Relaxed structures: P42/mnm TaO2(110) on P63mc CdS(11-20)

5 cells of TaO2(110) on 2 of CdS(11-20), with [1-10] along [0001]; the film is strained by +0.8% and −3.4% in the plane and +0.0% along its normal. The learned potential PET-MAD placed the film on the substrate, for up to three pairs of terminations. DFT then relaxed up to 6 Å on each side of the interface, with the rest of the substrate held and the rest of the film rigid, and the same atoms of each slab alone.

The interface (36 Cd, 80 O, 36 S and 40 Ta atoms), relaxed in r2SCAN+rVV10:
192
Lattice="6.7608 0 0 0 14.3734 0 0 0 44.8" pbc="T T F"
S 0.743 2.268 6.763
S 4.123 4.918 6.767
S 0.743 9.455 6.763
S 4.123 12.104 6.767
Cd 3.047 2.802 7.382
Cd 6.428 4.382 7.381
Cd 3.047 9.989 7.382
Cd 6.428 11.569 7.381
Cd 6.753 1.165 8.885
Cd 3.371 6.02 8.888
Cd 6.753 8.352 8.885
Cd 3.371 13.207 8.888
S 4.187 1.238 8.985
S 0.806 5.948 8.985
S 4.187 8.425 8.985
S 0.806 13.135 8.985
S 0.809 2.373 11.006
S 4.19 4.813 11.008
S 0.809 9.56 11.006
S 4.19 11.999 11.008
Cd 3.357 2.417 11.078
Cd 6.738 4.767 11.078
Cd 3.357 9.604 11.078
Cd 6.738 11.954 11.078
Cd 0.003 1.198 13.104
S 4.223 1.198 13.104
S 0.842 5.989 13.104
Cd 3.383 5.989 13.104
Cd 0.003 8.384 13.104
S 4.223 8.384 13.104
S 0.842 13.176 13.104
Cd 3.383 13.176 13.104
S 0.842 2.396 15.178
Cd 3.383 2.396 15.178
Cd 0.003 4.791 15.178
S 4.223 4.791 15.178
S 0.842 9.582 15.178
Cd 3.383 9.582 15.178
Cd 0.003 11.978 15.178
S 4.223 11.978 15.178
Cd 0.003 1.198 17.253
S 4.223 1.198 17.253
S 0.842 5.989 17.253
Cd 3.383 5.989 17.253
Cd 0.003 8.384 17.253
S 4.223 8.384 17.253
S 0.842 13.176 17.253
Cd 3.383 13.176 17.253
S 4.284 4.742 19.141
Cd 3.434 2.369 19.348
Cd 3.387 9.579 19.293
Cd 0.039 11.894 19.305
S 4.268 11.925 19.271
S 0.875 2.414 19.356
Cd 0.043 4.834 19.433
S 0.853 9.487 19.447
Cd 3.491 5.992 21.229
S 4.2 1.018 21.349
Cd 6.689 1.14 21.306
S 0.975 13.144 21.304
S 4.288 8.371 21.363
Cd 3.515 13.007 21.445
S 1.003 5.948 21.564
Cd 0.055 8.292 21.558
S 4.827 4.309 22.406
Cd 3.173 2.671 23.033
Cd 3.397 9.56 23.335
S 4.65 11.798 23.331
S 0.879 1.83 23.634
Cd 0.214 4.496 23.617
Cd 0.43 12.381 23.603
S 0.765 9.322 24.029
O 3.556 13.922 24.924
O 3.792 2.467 25.206
O 3.703 5.041 25.226
O 3.811 8.263 25.174
O 3.224 10.663 25.366
Ta 3.845 12.333 25.917
Ta 0.468 2.52 26.017
O 5.886 6.676 26.018
O 5.886 0.819 26.084
Ta 3.849 6.64 26.081
O 1.775 6.681 26.137
Ta 3.879 0.917 26.182
Ta 0.455 8.22 26.246
Ta 0.532 10.976 26.22
O 5.743 12.379 26.281
O 1.791 0.854 26.351
O 5.703 3.708 26.508
Ta 0.444 5.14 26.465
O 5.743 9.585 26.474
Ta 0.504 13.734 26.458
O 1.919 3.712 26.642
O 1.971 12.417 26.69
Ta 3.825 3.774 26.855
Ta 3.808 9.539 26.905
O 1.825 9.444 26.956
O 3.922 13.808 27.646
O 3.976 11.28 27.739
O 3.842 2.003 27.817
O 3.919 5.489 27.768
O 3.83 7.805 27.776
O 0.344 2.246 28.158
O 0.235 7.921 28.222
O 0.295 10.994 28.316
O 0.323 5.128 28.399
O 0.28 13.707 28.361
Ta 3.789 13.777 29.579
Ta 3.737 2.454 29.734
Ta 0.369 3.521 29.738
Ta 3.759 5.091 29.717
Ta 3.746 8.211 29.718
Ta 0.377 9.339 29.718
Ta 3.769 10.857 29.678
O 2.364 0.786 29.782
Ta 0.379 0.924 29.752
Ta 0.353 6.646 29.832
O 2.352 6.645 29.777
O 2.342 12.424 29.809
O 5.148 0.829 29.858
O 5.135 6.658 29.877
Ta 0.373 12.252 29.853
O 5.178 12.421 29.946
O 5.258 3.825 29.983
O 2.228 3.862 29.956
O 2.24 9.586 29.967
O 5.262 9.553 29.991
O 0.367 2.28 31.274
O 0.367 5.155 31.274
O 0.367 8.03 31.274
O 0.367 10.904 31.274
O 0.367 13.779 31.274
O 3.752 2.281 31.784
O 3.752 5.155 31.784
O 3.752 8.03 31.784
O 3.752 10.905 31.784
O 3.752 13.779 31.784
Ta 3.744 0.842 33.228
Ta 3.744 3.717 33.228
Ta 3.744 6.592 33.228
Ta 3.744 9.466 33.228
Ta 3.744 12.341 33.228
O 1.791 0.842 33.292
Ta 0.365 2.28 33.302
O 1.791 3.717 33.292
Ta 0.365 5.155 33.302
O 1.791 6.592 33.292
Ta 0.365 8.03 33.302
O 1.791 9.466 33.292
Ta 0.365 10.905 33.302
O 1.791 12.341 33.292
Ta 0.365 13.779 33.302
O 5.697 0.842 33.467
O 5.697 3.717 33.467
O 5.697 6.592 33.467
O 5.697 9.466 33.467
O 5.697 12.341 33.467
O 3.637 2.283 34.758
O 3.637 5.158 34.758
O 3.637 8.033 34.758
O 3.637 10.907 34.758
O 3.637 13.782 34.758
O 0.561 2.278 35.404
O 0.561 5.153 35.404
O 0.561 8.027 35.404
O 0.561 10.902 35.404
O 0.561 13.777 35.404
Ta 3.874 2.265 36.601
Ta 3.874 5.139 36.601
Ta 3.874 8.014 36.601
Ta 3.874 10.889 36.601
Ta 3.874 13.763 36.601
O 5.29 0.831 36.822
O 5.29 3.706 36.822
O 5.29 6.58 36.822
O 5.29 9.455 36.822
O 5.29 12.33 36.822
Ta 0.625 0.836 36.894
Ta 0.625 3.71 36.894
Ta 0.625 6.585 36.894
Ta 0.625 9.46 36.894
Ta 0.625 12.335 36.894
O 2.641 0.827 37.341
O 2.641 3.701 37.341
O 2.641 6.576 37.341
O 2.641 9.451 37.341
O 2.641 12.326 37.341
O 0.404 2.273 38.125
O 0.404 5.147 38.125
O 0.404 8.022 38.125
O 0.404 10.897 38.125
O 0.404 13.771 38.125

The strained slab of P42/mnm TaO2(110) alone (80 O and 40 Ta atoms), relaxed in r2SCAN+rVV10:
120
Lattice="6.7608 0 0 0 14.3734 0 0 0 26.88" pbc="T T F"
O 3.701 2.626 6.85
O 3.696 11.06 6.828
O 3.771 14.043 6.813
O 3.58 5.522 6.859
O 3.579 8.179 6.861
O 6.028 6.873 6.983
O 1.762 1.101 7.821
O 5.827 3.767 7.824
O 5.819 9.954 7.835
O 1.758 12.606 7.802
O 5.77 12.616 7.846
O 5.773 1.097 7.852
Ta 3.767 12.528 7.941
Ta 3.772 1.167 7.978
Ta 3.804 4.175 8.043
Ta 3.799 9.527 8.046
O 1.688 3.968 8.212
Ta 0.097 5.5 8.188
O 1.482 6.867 8.207
Ta 4.351 6.853 8.243
Ta 0.094 8.236 8.219
O 1.683 9.749 8.214
Ta 0.384 14.039 8.277
Ta 0.42 2.449 8.448
Ta 0.416 11.271 8.462
O 3.768 11.187 9.531
O 3.707 13.998 9.507
O 3.769 2.499 9.551
O 3.674 5.43 9.663
O 3.655 8.256 9.668
O 0.211 5.398 10.17
O 0.208 8.371 10.198
O 0.301 14.104 10.166
O 0.254 2.569 10.3
O 0.254 11.144 10.317
O 2.286 1.064 11.63
Ta 3.681 2.583 11.58
Ta 3.642 5.297 11.639
Ta 3.641 8.246 11.634
Ta 3.676 11.224 11.557
O 2.181 12.503 11.611
Ta 3.677 13.9 11.561
O 5.064 1.056 11.651
O 2.178 3.839 11.663
O 5.141 3.887 11.726
Ta 0.284 4.157 11.731
O 2.239 6.849 11.75
O 5.05 6.849 11.746
Ta 0.267 6.878 11.665
O 2.259 9.703 11.684
O 5.053 9.674 11.716
O 5.163 12.511 11.674
Ta 0.292 12.77 11.724
Ta 0.295 1.057 11.753
Ta 0.274 9.654 11.768
O 0.281 2.556 13.192
O 0.281 5.431 13.192
O 0.281 8.306 13.192
O 0.281 11.18 13.192
O 0.281 14.055 13.192
O 3.665 2.557 13.701
O 3.665 5.431 13.701
O 3.665 8.306 13.701
O 3.665 11.181 13.701
O 3.665 14.055 13.701
Ta 3.657 1.118 15.146
Ta 3.657 3.993 15.146
Ta 3.657 6.868 15.146
Ta 3.657 9.742 15.146
Ta 3.657 12.617 15.146
O 1.704 1.118 15.21
Ta 0.279 2.556 15.22
O 1.704 3.993 15.21
Ta 0.279 5.431 15.22
O 1.704 6.867 15.21
Ta 0.279 8.306 15.22
O 1.704 9.742 15.21
Ta 0.279 11.18 15.22
O 1.704 12.617 15.21
Ta 0.279 14.055 15.22
O 5.61 1.118 15.385
O 5.61 3.993 15.385
O 5.61 6.868 15.385
O 5.61 9.742 15.385
O 5.61 12.617 15.385
O 3.551 2.559 16.675
O 3.551 5.434 16.675
O 3.551 8.309 16.675
O 3.551 11.183 16.675
O 3.551 14.058 16.675
O 0.475 2.554 17.321
O 0.475 5.428 17.321
O 0.475 8.303 17.321
O 0.475 11.178 17.321
O 0.475 14.053 17.321
Ta 3.788 2.541 18.518
Ta 3.788 5.415 18.518
Ta 3.788 8.29 18.518
Ta 3.788 11.165 18.518
Ta 3.788 14.039 18.518
O 5.203 1.107 18.739
O 5.203 3.982 18.739
O 5.203 6.856 18.739
O 5.203 9.731 18.739
O 5.203 12.606 18.739
Ta 0.538 1.112 18.811
Ta 0.538 3.986 18.811
Ta 0.538 6.861 18.811
Ta 0.538 9.736 18.811
Ta 0.538 12.61 18.811
O 2.554 1.103 19.259
O 2.554 3.977 19.259
O 2.554 6.852 19.259
O 2.554 9.727 19.259
O 2.554 12.601 19.259
O 0.318 2.549 20.043
O 0.318 5.423 20.043
O 0.318 8.298 20.043
O 0.318 11.172 20.043
O 0.318 14.047 20.043
